Relaxed surfaces of MnTi2O5 (Cmcm)

Miller indices refer to the conventional cell with roughly a = 3.8 Å, b = 9.8 Å, c = 10.2 Å. A slab's termination, or an adsorbate's site, needn't be the most stable one. Unless it was free, the lattice is the bulk crystal's, which may come from another functional.

A (023) slab (16 Mn, 80 O and 32 Ti atoms), relaxed in r2SCAN+U:
128
Lattice="7.4502 0 0 1.8612 18.0708 0 0 0 25.5089" pbc="T T F"
O 1.862 6.74 7.354
O 5.587 6.74 7.354
O 3.725 0.808 7.711
O 7.45 0.808 7.711
O 1.862 3.771 7.864
O 5.587 3.771 7.865
Mn 3.725 2.838 8.026
Mn 7.45 2.838 8.026
O 3.724 8.952 8.006
O 7.449 8.952 8.006
O 1.861 15.133 8.231
O 5.586 15.133 8.231
Ti 1.862 8.324 8.324
Ti 5.587 8.324 8.324
Ti 1.862 5.451 8.642
Ti 5.588 5.451 8.642
O 3.724 16.847 8.614
O 7.449 16.847 8.614
Ti 1.861 17.401 8.55
Ti 5.586 17.401 8.55
Ti 3.724 14.74 8.747
Ti 7.449 14.74 8.747
Mn 3.724 10.882 8.914
Mn 7.449 10.882 8.913
O 3.724 12.957 9.069
O 7.449 12.957 9.069
O 3.725 5.228 9.211
O 7.45 5.228 9.211
O 1.862 10.203 9.53
O 5.587 10.203 9.53
O 1.862 7.293 9.744
O 5.587 7.293 9.744
O 3.725 2.66 10.136
O 7.45 2.66 10.136
O 1.862 17.833 10.41
O 5.587 17.833 10.411
O 3.724 14.977 10.571
O 7.449 14.977 10.571
O 1.862 4.802 10.878
O 5.588 4.802 10.878
Mn 3.724 17.012 11.02
Mn 7.449 17.012 11.02
Ti 3.725 4.394 11.055
Ti 7.45 4.394 11.055
O 3.724 11.129 11.25
O 7.449 11.129 11.25
Ti 3.724 13.205 11.267
Ti 7.449 13.205 11.267
Ti 1.862 10.563 11.42
Ti 5.587 10.563 11.42
O 1.862 12.794 11.366
O 5.587 12.794 11.366
Ti 3.725 1.528 11.561
Ti 7.45 1.528 11.561
Mn 1.863 6.888 11.713
Mn 5.588 6.888 11.713
O 1.863 1.062 11.891
O 5.588 1.062 11.891
O 1.862 8.887 12.09
O 5.587 8.887 12.09
O 3.725 6.086 12.405
O 7.45 6.086 12.405
O 3.725 3.181 12.503
O 7.45 3.181 12.503
O 3.724 16.638 13.006
O 7.45 16.638 13.006
O 3.724 13.732 13.104
O 7.449 13.732 13.104
O 1.863 10.931 13.419
O 5.588 10.931 13.419
O 3.725 0.686 13.618
O 7.45 0.686 13.618
Mn 1.861 12.931 13.796
Mn 5.586 12.931 13.796
Ti 1.863 0.22 13.948
Ti 5.588 0.22 13.948
O 1.863 7.025 14.143
O 5.588 7.025 14.143
Ti 1.863 9.255 14.089
Ti 5.588 9.256 14.089
Ti 3.725 6.614 14.242
Ti 7.451 6.614 14.242
O 3.725 8.689 14.259
O 7.45 8.689 14.259
Mn 3.725 2.807 14.489
Mn 7.45 2.806 14.489
Ti 3.724 15.425 14.454
Ti 7.449 15.425 14.454
O 1.862 15.017 14.631
O 5.587 15.017 14.631
O 3.725 4.841 14.938
O 7.45 4.841 14.938
O 1.863 1.986 15.098
O 5.588 1.986 15.098
O 3.724 17.159 15.373
O 7.449 17.159 15.373
O 1.862 12.526 15.765
O 5.587 12.526 15.765
O 1.863 9.616 15.979
O 5.588 9.616 15.979
O 3.724 14.591 16.298
O 7.449 14.591 16.298
O 3.725 6.862 16.44
O 7.451 6.862 16.44
Mn 3.725 8.937 16.595
Mn 7.45 8.937 16.595
Ti 3.726 5.079 16.762
Ti 7.451 5.079 16.762
O 3.726 2.972 16.895
O 7.451 2.972 16.894
Ti 1.862 14.368 16.867
Ti 5.587 14.368 16.867
Ti 1.863 2.418 16.958
Ti 5.588 2.418 16.959
Ti 1.862 11.495 17.185
Ti 5.587 11.495 17.185
O 1.863 4.686 17.278
O 5.588 4.686 17.278
O 3.725 10.866 17.503
O 7.45 10.866 17.503
Mn 3.725 16.981 17.483
Mn 7.45 16.981 17.483
O 1.862 16.048 17.644
O 5.587 16.048 17.644
O 1.863 0.94 17.798
O 5.588 0.94 17.798
O 1.862 13.079 18.155
O 5.587 13.079 18.155

A (110) slab (8 Mn, 40 O and 16 Ti atoms), relaxed in r2SCAN+U:
64
Lattice="5.2963 0 0 0 10.263 0 0 0 27.3501" pbc="T T F"
O 2.713 0.493 7.413
O 2.713 4.638 7.413
Mn 1.743 2.566 7.735
O 1.767 7.697 7.651
O 0.32 1.095 8.008
O 0.32 4.037 8.008
Ti 1.312 5.863 8.093
Ti 1.312 9.531 8.093
O 4.847 6.239 8.613
O 4.847 9.156 8.613
Ti 4.014 0.655 8.748
Ti 4.014 4.477 8.748
O 3.363 2.566 9.088
Mn 3.549 7.697 9.145
O 2.282 5.84 9.608
O 2.282 9.555 9.608
O 4.196 0.564 10.79
O 4.196 4.568 10.79
Mn 3.075 2.566 11.179
O 3.231 7.697 11.262
Ti 2.547 5.822 11.559
Ti 2.547 9.573 11.559
O 1.707 1.118 11.71
O 1.707 4.014 11.71
O 0.897 6.254 12.164
O 0.897 9.14 12.164
Ti 0.05 0.68 12.316
Ti 0.05 4.452 12.316
O 4.697 2.566 12.596
Mn 4.84 7.697 12.657
O 3.696 5.721 13.055
O 3.696 9.673 13.055
O 0.235 0.59 14.295
O 0.235 4.542 14.295
Mn 4.387 2.566 14.694
O 4.53 7.697 14.754
Ti 3.881 5.811 15.034
Ti 3.881 9.583 15.034
O 3.034 1.123 15.186
O 3.034 4.009 15.186
O 2.224 6.249 15.64
O 2.224 9.145 15.64
Ti 1.384 0.69 15.791
Ti 1.384 4.441 15.791
O 0.7 2.566 16.088
Mn 0.856 7.697 16.171
O 5.032 5.695 16.56
O 5.032 9.699 16.56
O 1.649 0.708 17.742
O 1.649 4.423 17.742
Mn 0.382 2.566 18.206
O 0.568 7.697 18.262
Ti 5.213 5.786 18.602
Ti 5.213 9.608 18.602
O 4.381 1.107 18.737
O 4.381 4.024 18.737
Ti 2.619 0.732 19.257
Ti 2.619 4.4 19.257
O 3.611 6.226 19.342
O 3.611 9.168 19.342
Mn 2.188 7.697 19.615
O 2.164 2.566 19.699
O 1.218 5.625 19.937
O 1.218 9.77 19.937

A (001) slab (4 Mn, 20 O and 8 Ti atoms), relaxed in r2SCAN+U with the first 12 atoms held:
32
Lattice="5.2963 0 0 2.6206 6.9741 0 0 0 23.52" pbc="T T F"
O 1.733 3.328 9.595
O 3.044 6.815 9.595
O 3.402 0.711 11.038
Mn 3.089 2.819 11.038
O 4.712 4.199 11.038
Mn 4.399 6.306 11.038
O 1.733 3.328 12.482
O 3.044 6.815 12.482
Ti 4.072 0.46 12.923
Ti 5.382 3.947 12.923
O 4.224 2.393 13.014
O 5.534 5.88 13.014
O 4.912 0.144 7.339
O 6.223 3.631 7.339
O 2.369 1.1 7.827
O 3.68 4.587 7.827
Ti 2.482 3.047 7.962
Ti 3.792 6.534 7.962
Ti 4.019 0.48 9.001
O 4.229 2.391 9.048
Ti 5.329 3.967 9.001
O 5.539 5.878 9.048
O 2.36 1.103 14.141
O 3.67 4.59 14.141
Ti 2.545 3.023 14.299
Ti 3.855 6.51 14.299
O 4.879 0.157 14.782
O 6.189 3.644 14.782
Mn 3.384 0.718 16.033
O 3.385 2.708 16.023
Mn 4.694 4.205 16.033
O 4.695 6.195 16.023

A (011) slab (12 Mn, 60 O and 24 Ti atoms), relaxed in r2SCAN+U:
96
Lattice="7.4502 0 0 -3.726 14.2707 0 0 0 25.3056" pbc="T T F"
O 0 11.218 7.118
O 3.725 11.218 7.118
Ti -1.863 11.01 7.662
Ti 1.862 11.01 7.662
O 0.001 3.186 8.01
O 3.725 3.186 8.01
O 1.862 5.438 8.192
O 5.588 5.438 8.191
O -1.863 9.446 8.461
O 1.862 9.446 8.462
Ti 0 4.921 8.647
Ti 3.725 4.921 8.647
Mn -1.863 7.447 8.727
Mn 1.862 7.447 8.727
O 0.001 0.418 9.075
O 3.725 0.418 9.075
O -1.863 11.842 9.31
O 1.862 11.842 9.31
Ti 0 2.215 9.548
Ti 3.725 2.215 9.548
O -0.001 6.956 9.471
O 3.725 6.956 9.471
Mn -1.863 13.941 9.478
Mn 1.862 13.941 9.478
O 1.863 2.079 10.121
O 5.588 2.077 10.12
O -0.001 4.202 10.251
O 3.727 4.202 10.251
Ti -1.863 10.317 10.496
Ti 1.862 10.317 10.496
O -0.001 9.923 10.678
O 3.725 9.922 10.678
O -1.863 8.274 10.948
O 1.862 8.275 10.947
Ti 0 7.758 11.228
Ti 3.725 7.758 11.228
O 1.862 14.049 11.536
O -1.863 14.05 11.536
O 0 2.01 11.857
O 3.726 2.01 11.857
Ti 1.863 1.6 12.13
Ti 5.588 1.599 12.129
O -0.001 6.239 12.217
O 3.724 6.24 12.217
O -1.863 11.205 12.163
O 1.862 11.204 12.163
Mn 0.001 4.197 12.277
Mn 3.726 4.197 12.277
Mn -0.001 10.564 13.029
Mn 3.724 10.564 13.029
O 1.863 3.557 13.143
O 5.588 3.557 13.143
O 0.001 8.522 13.089
O 3.726 8.522 13.089
Ti -1.863 13.163 13.177
Ti 1.862 13.162 13.176
O -0.001 12.751 13.449
O 3.725 12.751 13.449
O 1.863 0.713 13.77
O 5.588 0.711 13.77
Ti 0 7.004 14.078
Ti 3.726 7.004 14.078
O 1.863 6.487 14.358
O 5.588 6.487 14.358
O 0 4.839 14.627
O 3.726 4.839 14.627
Ti 1.863 4.445 14.81
Ti 5.588 4.445 14.81
O -0.002 10.559 15.054
O 3.726 10.559 15.054
O -1.863 12.684 15.185
O 1.862 12.682 15.184
Mn 1.863 0.821 15.828
Mn 5.588 0.821 15.828
O 0 7.806 15.835
O 3.726 7.806 15.834
Ti 0 12.546 15.758
Ti 3.725 12.546 15.758
O 1.863 2.92 15.995
O 5.588 2.92 15.995
O 0 0.073 16.23
O 3.726 0.073 16.23
Mn -1.862 7.314 16.579
Mn 1.863 7.314 16.578
Ti 0 9.841 16.658
Ti 3.725 9.841 16.658
O 1.863 5.316 16.844
O 5.588 5.316 16.844
O -1.862 9.324 17.115
O 1.863 9.324 17.113
O 0 11.576 17.295
O 3.724 11.576 17.295
Ti 1.863 3.752 17.644
Ti 5.588 3.752 17.644
O 0 3.544 18.188
O 3.725 3.544 18.188
